Relaxed structures from a DFT study of the hcp Ru(0001) / I4/mmm Pt2Si(112) junction

They can include metastable forms and reference structures, such as a clean host or a free molecule. Learned potentials proposed many of the starting structures, and made any amorphous part.

The stack (Pt40Ru75Si20), relaxed in r2SCAN under constraints:
135
Lattice="7.033 0 0 2.642 13.2261 0 0 0 33" pbc="T T F"
Ru 4.028 0.588 6.5
Ru 6.548 1.47 6.5
Ru 2.036 2.351 6.5
Ru 4.556 3.233 6.5
Ru 7.077 4.115 6.5
Ru 2.564 4.997 6.5
Ru 5.085 5.878 6.5
Ru 7.605 6.76 6.5
Ru 3.093 7.642 6.5
Ru 5.613 8.524 6.5
Ru 8.134 9.405 6.5
Ru 3.621 10.287 6.5
Ru 6.141 11.169 6.5
Ru 8.662 12.051 6.5
Ru 4.149 12.932 6.5
Ru 7.03 0 8.643
Ru 2.517 0.882 8.643
Ru 5.038 1.763 8.643
Ru 7.558 2.645 8.643
Ru 3.046 3.527 8.643
Ru 5.566 4.409 8.643
Ru 8.087 5.29 8.643
Ru 3.574 6.172 8.643
Ru 6.095 7.054 8.643
Ru 8.615 7.936 8.643
Ru 4.102 8.817 8.643
Ru 6.623 9.699 8.643
Ru 9.143 10.581 8.643
Ru 4.631 11.463 8.643
Ru 7.151 12.344 8.643
Ru 4.028 0.585 10.773
Ru 6.549 1.473 10.779
Ru 2.04 2.353 10.784
Ru 4.559 3.232 10.791
Ru 7.087 4.122 10.783
Ru 2.566 4.999 10.796
Ru 5.09 5.886 10.796
Ru 7.606 6.757 10.8
Ru 3.091 7.648 10.79
Ru 5.609 8.518 10.796
Ru 8.127 9.407 10.791
Ru 3.618 10.28 10.783
Ru 6.133 11.166 10.78
Ru 8.658 12.045 10.779
Ru 4.147 12.928 10.785
Ru 7.024 0.012 12.921
Ru 2.524 0.871 12.92
Ru 5.041 1.754 12.919
Ru 0.536 2.646 12.916
Ru 5.591 4.41 12.922
Ru 3.578 6.183 12.932
Ru 8.61 7.94 12.944
Ru 6.602 9.706 12.948
Ru 9.145 10.575 12.948
Ru 4.61 11.458 12.936
Ru 7.135 12.325 12.916
Ru 3.066 3.547 12.959
Ru 1.074 5.297 12.968
Ru 6.119 7.064 12.997
Ru 4.101 8.81 12.963
Ru 4.042 0.589 14.989
Ru 6.532 1.504 14.995
Ru 2.037 2.353 15.001
Ru 4.601 3.238 15.026
Ru 7.123 4.096 15.001
Ru 5.116 5.855 14.99
Ru 3.104 7.644 14.996
Ru 8.121 9.449 14.999
Ru 6.107 11.216 15.002
Ru 8.619 12.096 15.009
Ru 4.13 12.981 15.024
Ru 2.599 4.998 15.109
Ru 5.586 8.55 15.139
Ru 3.616 10.297 15.082
Ru 7.654 6.765 15.166
Si 9.043 10.861 17.139
Si 1.784 1.023 17.19
Si 4.171 4.382 17.194
Si 6.587 7.619 17.246
Pt 6.504 0.164 17.322
Pt 4.084 1.875 17.331
Pt 6.532 5.205 17.346
Pt 4.234 6.854 17.341
Pt 1.919 8.379 17.338
Pt 6.671 10.043 17.333
Pt 4.371 11.67 17.345
Pt 1.815 3.586 17.361
Si 5.295 1.014 19.229
Pt 2.93 0.191 19.272
Pt 0.621 1.843 19.277
Pt 5.338 3.518 19.288
Si 7.683 4.33 19.306
Pt 3.037 5.168 19.322
Si 3.086 7.638 19.327
Pt 5.45 8.454 19.342
Pt 3.142 10.1 19.299
Si 5.537 10.935 19.294
Pt 7.888 11.741 19.262
Pt 7.761 6.811 19.351
Pt 6.446 0.2 21.265
Si 1.778 1.024 21.289
Pt 4.141 1.847 21.267
Pt 1.836 3.498 21.283
Si 4.195 4.321 21.303
Pt 6.547 5.16 21.303
Pt 4.257 6.806 21.306
Si 6.614 7.644 21.322
Pt 1.939 8.483 21.307
Pt 6.683 10.126 21.295
Si 9.035 10.96 21.293
Pt 4.36 11.777 21.276
Pt 2.948 0.218 23.284
Si 5.306 1.044 23.283
Pt 0.632 1.871 23.282
Pt 5.366 3.524 23.284
Si 7.725 4.351 23.283
Pt 3.05 5.178 23.282
Pt 7.785 6.831 23.284
Si 3.111 7.657 23.283
Pt 5.469 8.484 23.282
Pt 3.171 10.137 23.284
Si 5.529 10.964 23.283
Pt 7.888 11.791 23.282
Pt 6.53 0.312 25.298
Si 1.856 1.139 25.297
Pt 4.214 1.966 25.296
Pt 1.916 3.619 25.298
Si 4.274 4.445 25.297
Pt 6.633 5.272 25.296
Pt 4.335 6.925 25.298
Si 6.693 7.752 25.297
Pt 2.019 8.579 25.296
Pt 6.753 10.232 25.298
Si 9.112 11.058 25.297
Pt 4.438 11.885 25.296

The stack (Pt40Ru75Si20), relaxed in r2SCAN under constraints:
135
Lattice="7.033 0 0 2.642 13.2261 0 0 0 33" pbc="T T F"
Ru 4.028 0.588 6.5
Ru 6.548 1.47 6.5
Ru 2.036 2.351 6.5
Ru 4.556 3.233 6.5
Ru 7.077 4.115 6.5
Ru 2.564 4.997 6.5
Ru 5.085 5.878 6.5
Ru 7.605 6.76 6.5
Ru 3.093 7.642 6.5
Ru 5.613 8.524 6.5
Ru 8.134 9.405 6.5
Ru 3.621 10.287 6.5
Ru 6.141 11.169 6.5
Ru 8.662 12.051 6.5
Ru 4.149 12.932 6.5
Ru 7.03 0 8.643
Ru 2.517 0.882 8.643
Ru 5.038 1.763 8.643
Ru 7.558 2.645 8.643
Ru 3.046 3.527 8.643
Ru 5.566 4.409 8.643
Ru 8.087 5.29 8.643
Ru 3.574 6.172 8.643
Ru 6.095 7.054 8.643
Ru 8.615 7.936 8.643
Ru 4.102 8.817 8.643
Ru 6.623 9.699 8.643
Ru 9.143 10.581 8.643
Ru 4.631 11.463 8.643
Ru 7.151 12.344 8.643
Ru 4.03 0.595 10.796
Ru 6.547 1.465 10.798
Ru 2.031 2.354 10.788
Ru 4.552 3.227 10.79
Ru 7.07 4.113 10.789
Ru 2.561 4.989 10.779
Ru 5.078 5.876 10.777
Ru 7.603 6.756 10.778
Ru 3.092 7.638 10.785
Ru 5.617 8.523 10.774
Ru 8.136 9.41 10.783
Ru 3.628 10.291 10.788
Ru 6.144 11.168 10.794
Ru 8.671 12.058 10.787
Ru 4.15 12.932 10.801
Ru 2.512 0.892 12.94
Ru 7.545 2.647 12.946
Ru 5.545 4.415 12.942
Ru 8.085 5.28 12.936
Ru 3.557 6.164 12.926
Ru 6.083 7.037 12.91
Ru 8.617 7.949 12.923
Ru 4.117 8.811 12.919
Ru 6.635 9.694 12.931
Ru 2.126 10.587 12.92
Ru 7.171 12.347 12.927
Ru 0.015 0.004 12.973
Ru 5.057 1.768 12.988
Ru 3.037 3.515 12.95
Ru 4.656 11.483 12.977
Ru 4.055 0.578 14.984
Ru 2.029 2.374 14.998
Ru 7.057 4.168 15.012
Ru 2.56 5.01 15.044
Ru 5.047 5.925 14.998
Ru 7.567 6.797 14.994
Ru 3.09 7.678 15.013
Ru 5.64 8.518 14.985
Ru 8.133 9.427 15.01
Ru 3.636 10.272 15.007
Ru 8.708 12.028 15.003
Ru 4.52 3.272 15.095
Ru 6.199 11.167 15.058
Ru 6.573 1.471 15.169
Ru 4.182 12.943 15.156
Si 7.819 5.517 17.143
Si 5.355 2.248 17.22
Si 3.184 8.925 17.194
Si 5.58 12.237 17.216
Pt 2.993 1.451 17.336
Pt 0.697 3.004 17.34
Pt 5.456 4.69 17.328
Pt 3.119 6.349 17.347
Pt 7.902 8.074 17.334
Pt 5.496 9.768 17.332
Pt 7.948 13.059 17.346
Pt 3.215 11.469 17.36
Si 6.693 8.89 19.241
Pt 6.527 1.453 19.348
Si 1.86 2.283 19.324
Pt 4.22 3.091 19.317
Pt 1.912 4.746 19.289
Si 4.304 5.579 19.273
Pt 6.656 6.39 19.258
Pt 4.337 8.071 19.272
Pt 2.029 9.724 19.29
Pt 6.749 11.391 19.306
Si 9.095 12.204 19.322
Pt 4.442 13.037 19.34
Pt 3.026 1.458 21.306
Si 5.38 2.295 21.317
Pt 0.706 3.129 21.302
Pt 5.446 4.771 21.285
Si 7.802 5.604 21.29
Pt 3.129 6.42 21.269
Pt 7.855 8.071 21.266
Si 3.187 8.891 21.292
Pt 5.548 9.721 21.275
Pt 3.247 11.368 21.293
Si 5.605 12.197 21.312
Pt 7.956 13.037 21.309
Pt 6.552 1.477 23.284
Si 1.878 2.304 23.284
Pt 4.236 3.131 23.283
Pt 1.938 4.784 23.284
Si 4.296 5.61 23.284
Pt 6.655 6.437 23.283
Pt 4.357 8.09 23.284
Si 6.715 8.917 23.284
Pt 2.041 9.744 23.283
Pt 6.775 11.397 23.284
Si 9.134 12.223 23.284
Pt 4.459 13.05 23.283
Pt 3.102 1.572 25.298
Si 5.46 2.398 25.298
Pt 0.786 3.225 25.297
Pt 5.521 4.878 25.298
Si 7.879 5.705 25.298
Pt 3.205 6.532 25.297
Pt 7.939 8.185 25.298
Si 3.265 9.011 25.298
Pt 5.623 9.838 25.297
Pt 3.325 11.491 25.298
Si 5.684 12.318 25.298
Pt 8.042 13.145 25.297

The stack (Pt40Ru75Si20), relaxed in r2SCAN under constraints:
135
Lattice="7.033 0 0 2.642 13.2261 0 0 0 33" pbc="T T F"
Ru 4.028 0.588 6.5
Ru 6.548 1.47 6.5
Ru 2.036 2.351 6.5
Ru 4.556 3.233 6.5
Ru 7.077 4.115 6.5
Ru 2.564 4.997 6.5
Ru 5.085 5.878 6.5
Ru 7.605 6.76 6.5
Ru 3.093 7.642 6.5
Ru 5.613 8.524 6.5
Ru 8.134 9.405 6.5
Ru 3.621 10.287 6.5
Ru 6.141 11.169 6.5
Ru 8.662 12.051 6.5
Ru 4.149 12.932 6.5
Ru 7.03 0 8.643
Ru 2.517 0.882 8.643
Ru 5.038 1.763 8.643
Ru 7.558 2.645 8.643
Ru 3.046 3.527 8.643
Ru 5.566 4.409 8.643
Ru 8.087 5.29 8.643
Ru 3.574 6.172 8.643
Ru 6.095 7.054 8.643
Ru 8.615 7.936 8.643
Ru 4.102 8.817 8.643
Ru 6.623 9.699 8.643
Ru 9.143 10.581 8.643
Ru 4.631 11.463 8.643
Ru 7.151 12.344 8.643
Ru 4.033 0.59 10.783
Ru 6.555 1.463 10.791
Ru 2.038 2.358 10.789
Ru 4.556 3.231 10.787
Ru 7.079 4.119 10.779
Ru 2.564 4.995 10.785
Ru 5.082 5.879 10.791
Ru 7.603 6.758 10.78
Ru 3.089 7.639 10.78
Ru 5.609 8.521 10.783
Ru 8.14 9.407 10.79
Ru 3.616 10.288 10.786
Ru 6.146 11.173 10.788
Ru 8.669 12.053 10.794
Ru 4.144 12.93 10.798
Ru 2.527 0.882 12.926
Ru 5.063 1.773 12.925
Ru 0.541 2.653 12.939
Ru 5.571 4.423 12.928
Ru 8.085 5.283 12.936
Ru 6.091 7.044 12.932
Ru 8.612 7.928 12.933
Ru 4.083 8.8 12.922
Ru 6.628 9.692 12.913
Ru 4.63 11.449 12.932
Ru 7.161 12.355 12.94
Ru 0.003 0.003 12.999
Ru 3.063 3.53 12.956
Ru 3.568 6.175 12.955
Ru 9.14 10.601 12.974
Ru 4.016 0.612 14.966
Ru 2.071 2.347 15.007
Ru 7.086 4.158 15.007
Ru 7.609 6.767 15.026
Ru 3.059 7.667 15.028
Ru 5.575 8.554 14.994
Ru 8.119 9.407 15.037
Ru 3.63 10.275 14.993
Ru 6.115 11.127 14.979
Ru 6.614 1.508 15.103
Ru 4.59 3.265 15.051
Ru 2.543 5.022 15.055
Ru 5.078 5.912 15.051
Ru 4.201 12.922 15.082
Ru 8.654 12.046 15.163
Si 0.694 0.616 17.212
Pt 4.983 1.742 17.201
Si 3.258 3.654 17.185
Si 5.79 7.158 17.152
Pt 6.652 12.479 17.168
Pt 0.92 3.013 17.33
Pt 3.401 6.257 17.33
Si 8.259 10.589 17.255
Pt 3.485 11.451 17.348
Pt 5.621 4.598 17.378
Pt 8.147 7.989 17.352
Pt 5.911 9.716 17.381
Si 4.431 0.535 19.273
Pt 6.802 1.38 19.345
Pt 2.178 4.654 19.301
Pt 6.909 6.336 19.279
Si 2.272 7.158 19.27
Pt 4.623 7.978 19.259
Pt 2.31 9.674 19.294
Si 4.632 10.47 19.292
Pt 4.725 12.991 19.292
Si 6.866 3.885 19.352
Pt 4.506 3.088 19.455
Pt 6.971 11.233 19.495
Si 0.93 0.533 21.32
Pt 3.277 1.358 21.315
Pt 0.989 3.026 21.336
Pt 3.395 6.336 21.294
Si 5.756 7.155 21.309
Pt 8.122 7.972 21.286
Pt 3.494 11.281 21.321
Pt 8.24 12.951 21.319
Si 3.317 3.866 21.36
Pt 5.706 4.714 21.353
Pt 5.785 9.586 21.35
Si 8.193 10.437 21.365
Si 4.423 0.523 23.319
Pt 6.782 1.35 23.319
Pt 4.483 3.003 23.318
Si 6.842 3.83 23.319
Pt 2.167 4.656 23.319
Pt 6.902 6.309 23.318
Si 2.228 7.136 23.319
Pt 4.586 7.963 23.319
Pt 2.288 9.616 23.318
Si 4.646 10.443 23.319
Pt 7.005 11.269 23.319
Pt 4.707 12.922 23.318
Si 0.841 0.429 25.333
Pt 3.199 1.255 25.333
Pt 0.901 2.908 25.332
Si 3.259 3.735 25.333
Pt 5.618 4.562 25.333
Pt 3.32 6.215 25.332
Si 5.678 7.042 25.333
Pt 8.037 7.868 25.333
Pt 5.738 9.521 25.332
Si 8.097 10.348 25.333
Pt 3.422 11.175 25.333
Pt 8.157 12.828 25.332

The stack (Pt42Ru75Si21), relaxed in r2SCAN under constraints:
138
Lattice="7.033 0 0 2.642 13.2261 0 0 0 33" pbc="T T F"
Ru 4.028 0.588 6.5
Ru 6.548 1.47 6.5
Ru 2.036 2.351 6.5
Ru 4.556 3.233 6.5
Ru 7.077 4.115 6.5
Ru 2.564 4.997 6.5
Ru 5.085 5.878 6.5
Ru 7.605 6.76 6.5
Ru 3.093 7.642 6.5
Ru 5.613 8.524 6.5
Ru 8.134 9.405 6.5
Ru 3.621 10.287 6.5
Ru 6.141 11.169 6.5
Ru 8.662 12.051 6.5
Ru 4.149 12.932 6.5
Ru 7.03 0 8.643
Ru 2.517 0.882 8.643
Ru 5.038 1.763 8.643
Ru 7.558 2.645 8.643
Ru 3.046 3.527 8.643
Ru 5.566 4.409 8.643
Ru 8.087 5.29 8.643
Ru 3.574 6.172 8.643
Ru 6.095 7.054 8.643
Ru 8.615 7.936 8.643
Ru 4.102 8.817 8.643
Ru 6.623 9.699 8.643
Ru 9.143 10.581 8.643
Ru 4.631 11.463 8.643
Ru 7.151 12.344 8.643
Ru 4.03 0.601 10.784
Ru 6.548 1.469 10.798
Ru 2.036 2.35 10.803
Ru 4.55 3.229 10.796
Ru 7.079 4.112 10.795
Ru 2.558 4.985 10.786
Ru 5.087 5.875 10.785
Ru 7.592 6.747 10.78
Ru 3.097 7.646 10.77
Ru 5.61 8.519 10.77
Ru 8.13 9.411 10.773
Ru 3.625 10.287 10.776
Ru 6.147 11.169 10.778
Ru 8.669 12.064 10.791
Ru 4.148 12.944 10.791
Ru 5.567 4.392 12.945
Ru 3.572 6.163 12.892
Ru 8.597 7.933 12.872
Ru 4.114 8.829 12.944
Ru 6.623 9.693 12.927
Ru 2.12 10.596 12.916
Ru 4.642 11.484 12.894
Ru 7.179 12.377 12.937
Ru 0.018 0.004 12.979
Ru 2.524 0.886 12.965
Ru 5.039 1.752 12.963
Ru 7.559 2.643 12.977
Ru 3.039 3.523 12.974
Ru 8.081 5.274 12.953
Ru 6.088 7.056 12.958
Ru 3.036 7.637 14.944
Ru 6.2 11.196 14.939
Ru 4.568 3.217 15.041
Ru 5.059 5.839 15.005
Ru 7.605 6.748 15.036
Ru 8.148 9.427 14.955
Ru 3.631 10.36 15.002
Ru 4.046 0.611 15.052
Ru 6.541 1.494 15.077
Ru 2.03 2.344 15.1
Ru 7.047 4.09 15.065
Ru 2.588 5.022 15.066
Ru 5.628 8.539 15.085
Ru 8.682 12.048 15.065
Ru 4.192 12.935 15.147
Si 3.735 8.894 16.891
Si 6.132 6.529 17.06
Si 7.201 10.283 17.063
Si 0.142 0.112 17.246
Si 2.869 3.409 17.207
Pt 5.012 11.324 17.226
Pt 1.192 5.323 17.335
Pt 3.674 6.462 17.274
Pt 8.423 8.091 17.308
Pt 2.54 0.957 17.482
Pt 7.37 2.575 17.492
Pt 5.165 4.223 17.474
Pt 7.468 12.689 17.501
Pt 2.433 10.773 17.687
Pt 5.759 8.657 18.071
Si 3.703 0.166 19.532
Pt 6.088 0.965 19.51
Pt 3.757 2.631 19.46
Si 6.129 3.392 19.52
Pt 6.227 5.913 19.522
Si 1.567 6.667 19.506
Pt 3.959 12.545 19.537
Si 3.959 10.039 19.573
Pt 1.408 4.144 19.702
Pt 6.326 10.902 19.673
Pt 3.85 7.54 19.758
Pt 8.625 9.189 19.782
Pt 4.97 4.197 21.547
Si 0.193 0.096 21.566
Pt 2.558 0.928 21.555
Pt 7.26 2.526 21.605
Si 2.632 3.369 21.598
Pt 2.661 5.841 21.604
Si 5.053 6.666 21.601
Pt 7.383 7.493 21.59
Pt 5.107 9.196 21.622
Si 7.447 10.042 21.645
Pt 2.797 10.875 21.609
Pt 7.525 12.543 21.571
Si 3.696 0.066 23.584
Pt 6.055 0.893 23.585
Pt 3.757 2.546 23.583
Si 6.115 3.373 23.584
Pt 1.441 4.2 23.585
Pt 6.175 5.852 23.583
Si 1.501 6.679 23.584
Pt 3.859 7.506 23.585
Pt 8.594 9.159 23.583
Si 3.92 9.986 23.584
Pt 6.278 10.813 23.585
Pt 3.98 12.466 23.583
Pt 2.472 0.799 25.599
Pt 7.207 2.452 25.598
Si 2.533 3.278 25.598
Pt 4.891 4.105 25.599
Pt 2.593 5.758 25.598
Si 4.951 6.585 25.598
Pt 7.31 7.412 25.599
Pt 5.012 9.065 25.598
Si 7.37 9.891 25.598
Pt 2.696 10.718 25.599
Pt 7.43 12.371 25.598
Si 2.756 13.198 25.598

The stack (Pt40Ru74Si20), relaxed in r2SCAN under constraints:
134
Lattice="7.033 0 0 2.642 13.2261 0 0 0 33" pbc="T T F"
Ru 4.028 0.588 6.5
Ru 6.548 1.47 6.5
Ru 2.036 2.351 6.5
Ru 4.556 3.233 6.5
Ru 7.077 4.115 6.5
Ru 2.564 4.997 6.5
Ru 5.085 5.878 6.5
Ru 7.605 6.76 6.5
Ru 3.093 7.642 6.5
Ru 5.613 8.524 6.5
Ru 8.134 9.405 6.5
Ru 3.621 10.287 6.5
Ru 6.141 11.169 6.5
Ru 8.662 12.051 6.5
Ru 4.149 12.932 6.5
Ru 7.03 0 8.643
Ru 2.517 0.882 8.643
Ru 5.038 1.763 8.643
Ru 7.558 2.645 8.643
Ru 3.046 3.527 8.643
Ru 5.566 4.409 8.643
Ru 8.087 5.29 8.643
Ru 3.574 6.172 8.643
Ru 6.095 7.054 8.643
Ru 8.615 7.936 8.643
Ru 4.102 8.817 8.643
Ru 6.623 9.699 8.643
Ru 9.143 10.581 8.643
Ru 4.631 11.463 8.643
Ru 7.151 12.344 8.643
Ru 4.023 0.573 10.787
Ru 6.539 1.466 10.788
Ru 2.031 2.34 10.775
Ru 4.548 3.226 10.773
Ru 7.07 4.112 10.771
Ru 2.565 4.993 10.777
Ru 5.09 5.882 10.773
Ru 7.607 6.764 10.783
Ru 3.105 7.652 10.792
Ru 5.623 8.53 10.794
Ru 8.142 9.416 10.783
Ru 3.625 10.291 10.805
Ru 6.145 11.173 10.81
Ru 8.655 12.043 10.793
Ru 4.142 12.93 10.788
Ru 5.011 1.762 12.938
Ru 7.554 2.638 12.915
Ru 3.025 3.513 12.907
Ru 5.544 4.389 12.914
Ru 8.088 5.295 12.906
Ru 3.589 6.166 12.908
Ru 6.111 7.051 12.929
Ru 1.598 7.938 12.907
Ru 6.642 9.737 12.944
Ru 4.66 11.461 12.948
Ru 9.643 13.22 12.929
Ru 2.503 0.855 12.951
Ru 4.148 8.846 12.993
Ru 2.122 10.587 12.979
Ru 7.134 12.318 12.983
Ru 6.542 1.498 14.984
Ru 2.011 2.371 15.027
Ru 4.497 3.239 14.989
Ru 7.03 4.148 14.981
Ru 2.564 5.023 14.998
Ru 5.131 5.906 14.975
Ru 7.618 6.757 14.994
Ru 3.086 7.627 14.99
Ru 8.242 9.37 14.987
Ru 4.094 12.967 14.976
Ru 3.964 0.62 15.086
Ru 5.702 8.529 15.073
Ru 3.67 10.293 15.144
Ru 8.682 12.041 15.131
Si 7.275 2.854 17.119
Si 2.653 6.248 17.174
Si 5.015 9.576 17.188
Pt 7.348 10.356 17.234
Pt 5.11 12 17.2
Si 7.448 12.774 17.159
Pt 0.135 0.333 17.313
Pt 4.917 2.006 17.308
Pt 2.579 3.68 17.326
Pt 7.365 5.407 17.317
Pt 4.959 7.104 17.328
Pt 2.671 8.786 17.338
Pt 1.37 2.057 19.248
Si 3.758 2.892 19.239
Pt 6.113 3.708 19.226
Pt 3.795 5.391 19.246
Si 6.153 6.21 19.218
Si 8.519 9.542 19.248
Si 3.981 12.807 19.233
Pt 3.67 0.39 19.255
Pt 1.483 7.052 19.261
Pt 6.201 8.721 19.272
Pt 3.897 10.368 19.286
Pt 8.609 11.983 19.276
Pt 0.161 0.431 21.238
Pt 4.9 2.077 21.237
Si 7.256 2.909 21.247
Pt 2.582 3.735 21.228
Pt 7.311 5.384 21.229
Pt 4.999 7.045 21.236
Pt 2.696 8.696 21.241
Si 2.641 6.215 21.253
Si 5.054 9.522 21.268
Pt 7.41 10.358 21.261
Pt 5.119 12.003 21.254
Si 7.476 12.833 21.264
Pt 3.688 0.446 23.235
Pt 1.39 2.099 23.236
Si 3.748 2.926 23.236
Pt 6.107 3.752 23.235
Pt 3.808 5.405 23.236
Si 6.167 6.232 23.236
Pt 1.492 7.059 23.235
Pt 6.227 8.712 23.236
Si 8.586 9.539 23.236
Pt 3.911 10.365 23.235
Pt 8.646 12.018 23.236
Si 3.971 12.845 23.236
Pt 0.237 0.54 25.249
Si 7.331 3.02 25.25
Pt 2.656 3.847 25.249
Si 2.716 6.327 25.25
Pt 5.075 7.153 25.249
Si 5.135 9.633 25.25
Pt 7.494 10.46 25.249
Si 7.554 12.94 25.25
Pt 4.972 2.193 25.25
Pt 7.391 5.5 25.25
Pt 2.777 8.806 25.25
Pt 5.195 12.113 25.25

The stack (Pt40Ru75Si20), relaxed in r2SCAN under constraints:
135
Lattice="7.033 0 0 2.642 13.2261 0 0 0 33" pbc="T T F"
Ru 4.028 0.588 6.5
Ru 6.548 1.47 6.5
Ru 2.036 2.351 6.5
Ru 4.556 3.233 6.5
Ru 7.077 4.115 6.5
Ru 2.564 4.997 6.5
Ru 5.085 5.878 6.5
Ru 7.605 6.76 6.5
Ru 3.093 7.642 6.5
Ru 5.613 8.524 6.5
Ru 8.134 9.405 6.5
Ru 3.621 10.287 6.5
Ru 6.141 11.169 6.5
Ru 8.662 12.051 6.5
Ru 4.149 12.932 6.5
Ru 7.03 0 8.643
Ru 2.517 0.882 8.643
Ru 5.038 1.763 8.643
Ru 7.558 2.645 8.643
Ru 3.046 3.527 8.643
Ru 5.566 4.409 8.643
Ru 8.087 5.29 8.643
Ru 3.574 6.172 8.643
Ru 6.095 7.054 8.643
Ru 8.615 7.936 8.643
Ru 4.102 8.817 8.643
Ru 6.623 9.699 8.643
Ru 9.143 10.581 8.643
Ru 4.631 11.463 8.643
Ru 7.151 12.344 8.643
Ru 4.037 0.596 10.782
Ru 6.552 1.474 10.794
Ru 2.042 2.359 10.798
Ru 4.558 3.23 10.801
Ru 7.078 4.12 10.797
Ru 2.561 4.99 10.8
Ru 5.08 5.88 10.784
Ru 7.604 6.753 10.787
Ru 3.086 7.642 10.787
Ru 5.609 8.517 10.778
Ru 8.128 9.401 10.781
Ru 3.62 10.283 10.771
Ru 6.141 11.172 10.769
Ru 8.665 12.053 10.781
Ru 4.153 12.933 10.791
Ru 0.016 0.019 12.947
Ru 2.539 0.882 12.924
Ru 0.531 2.659 12.938
Ru 5.565 4.421 12.949
Ru 3.566 6.168 12.939
Ru 8.589 7.934 12.94
Ru 4.094 8.799 12.932
Ru 6.609 9.717 12.925
Ru 9.143 10.571 12.908
Ru 4.643 11.459 12.899
Ru 7.158 12.343 12.915
Ru 5.059 1.768 12.965
Ru 3.069 3.534 13.002
Ru 1.06 5.29 12.968
Ru 6.096 7.04 12.952
Ru 4.059 0.575 14.996
Ru 2.06 2.324 15.001
Ru 7.096 4.138 15.014
Ru 5.097 5.92 15.005
Ru 3.048 7.643 15.012
Ru 5.644 8.534 15.02
Ru 8.083 9.455 15.009
Ru 3.613 10.329 14.982
Ru 6.134 11.21 15
Ru 8.653 12.058 15
Ru 4.183 12.932 15.035
Ru 6.576 1.466 15.082
Ru 4.611 3.231 15.143
Ru 7.582 6.771 15.084
Ru 2.551 5.014 15.153
Si 4.048 8.849 16.896
Si 1.184 0.9 17.191
Si 8.428 10.81 17.185
Pt 3.545 1.697 17.348
Pt 1.243 3.377 17.345
Si 3.623 4.082 17.254
Pt 5.941 4.9 17.322
Pt 8.449 8.2 17.329
Pt 5.883 0.093 17.371
Pt 3.62 6.473 17.368
Pt 6.206 9.856 17.392
Pt 3.742 11.547 17.362
Pt 2.319 0.027 19.283
Si 4.686 0.85 19.307
Pt 7.07 1.702 19.323
Si 7.1 4.201 19.313
Pt 7.123 6.644 19.27
Si 2.442 7.406 19.333
Pt 4.795 8.262 19.261
Pt 2.532 9.945 19.315
Si 4.954 10.761 19.295
Pt 7.288 11.594 19.3
Pt 4.76 3.325 19.366
Pt 2.433 4.949 19.358
Pt 5.855 0.023 21.292
Si 1.179 0.846 21.308
Pt 3.526 1.67 21.305
Pt 1.234 3.328 21.31
Si 3.596 4.155 21.335
Pt 5.951 4.996 21.316
Pt 3.665 6.642 21.306
Si 6.027 7.457 21.283
Pt 8.367 8.297 21.3
Pt 6.069 9.925 21.287
Si 8.431 10.774 21.316
Pt 3.766 11.598 21.288
Pt 2.348 0.038 23.295
Si 4.707 0.865 23.294
Pt 7.065 1.692 23.294
Pt 4.767 3.345 23.295
Si 7.125 4.172 23.294
Pt 2.451 4.999 23.294
Pt 7.186 6.652 23.295
Si 2.511 7.478 23.294
Pt 4.87 8.305 23.294
Pt 2.571 9.958 23.295
Si 4.93 10.785 23.294
Pt 7.288 11.612 23.294
Pt 5.931 0.133 25.309
Si 1.256 0.96 25.308
Pt 3.615 1.786 25.308
Pt 1.316 3.439 25.309
Si 3.675 4.266 25.308
Pt 6.034 5.093 25.308
Pt 3.735 6.746 25.309
Si 6.094 7.573 25.308
Pt 8.452 8.4 25.308
Pt 6.154 10.052 25.309
Si 8.512 10.879 25.308
Pt 3.838 11.706 25.308

One of the parted halves (Ru75), relaxed in r2SCAN with the first 30 atoms held:
75
Lattice="7.033 0 0 2.642 13.2261 0 0 0 33" pbc="T T F"
Ru 4.028 0.588 6.5
Ru 6.548 1.47 6.5
Ru 2.036 2.351 6.5
Ru 4.556 3.233 6.5
Ru 7.077 4.115 6.5
Ru 2.564 4.997 6.5
Ru 5.085 5.878 6.5
Ru 7.605 6.76 6.5
Ru 3.093 7.642 6.5
Ru 5.613 8.524 6.5
Ru 8.134 9.405 6.5
Ru 3.621 10.287 6.5
Ru 6.141 11.169 6.5
Ru 8.662 12.051 6.5
Ru 4.149 12.932 6.5
Ru 7.03 0 8.643
Ru 2.517 0.882 8.643
Ru 5.038 1.763 8.643
Ru 7.558 2.645 8.643
Ru 3.046 3.527 8.643
Ru 5.566 4.409 8.643
Ru 8.087 5.29 8.643
Ru 3.574 6.172 8.643
Ru 6.095 7.054 8.643
Ru 8.615 7.936 8.643
Ru 4.102 8.817 8.643
Ru 6.623 9.699 8.643
Ru 9.143 10.581 8.643
Ru 4.631 11.463 8.643
Ru 7.151 12.344 8.643
Ru 4.026 0.587 10.786
Ru 6.547 1.469 10.786
Ru 2.034 2.351 10.786
Ru 4.555 3.232 10.786
Ru 7.075 4.114 10.786
Ru 2.563 4.996 10.786
Ru 5.083 5.877 10.786
Ru 7.604 6.759 10.786
Ru 3.091 7.641 10.786
Ru 5.612 8.523 10.786
Ru 8.132 9.404 10.786
Ru 3.62 10.286 10.786
Ru 6.14 11.168 10.786
Ru 8.66 12.05 10.786
Ru 4.148 12.931 10.786
Ru 7.032 0 12.946
Ru 2.519 0.881 12.946
Ru 5.039 1.763 12.945
Ru 7.56 2.645 12.946
Ru 3.048 3.527 12.946
Ru 5.568 4.408 12.946
Ru 8.088 5.29 12.946
Ru 3.576 6.172 12.946
Ru 6.097 7.054 12.945
Ru 8.617 7.935 12.946
Ru 4.104 8.817 12.946
Ru 6.625 9.698 12.946
Ru 9.145 10.581 12.945
Ru 4.633 11.462 12.945
Ru 7.153 12.344 12.946
Ru 4.034 0.588 15.012
Ru 6.554 1.47 15.012
Ru 2.041 2.351 15.012
Ru 4.561 3.233 15.012
Ru 7.083 4.115 15.012
Ru 2.57 4.997 15.011
Ru 5.09 5.878 15.012
Ru 7.61 6.76 15.012
Ru 3.098 7.642 15.012
Ru 5.619 8.524 15.012
Ru 8.14 9.406 15.012
Ru 3.627 10.287 15.012
Ru 6.146 11.168 15.012
Ru 8.667 12.05 15.012
Ru 4.155 12.932 15.011
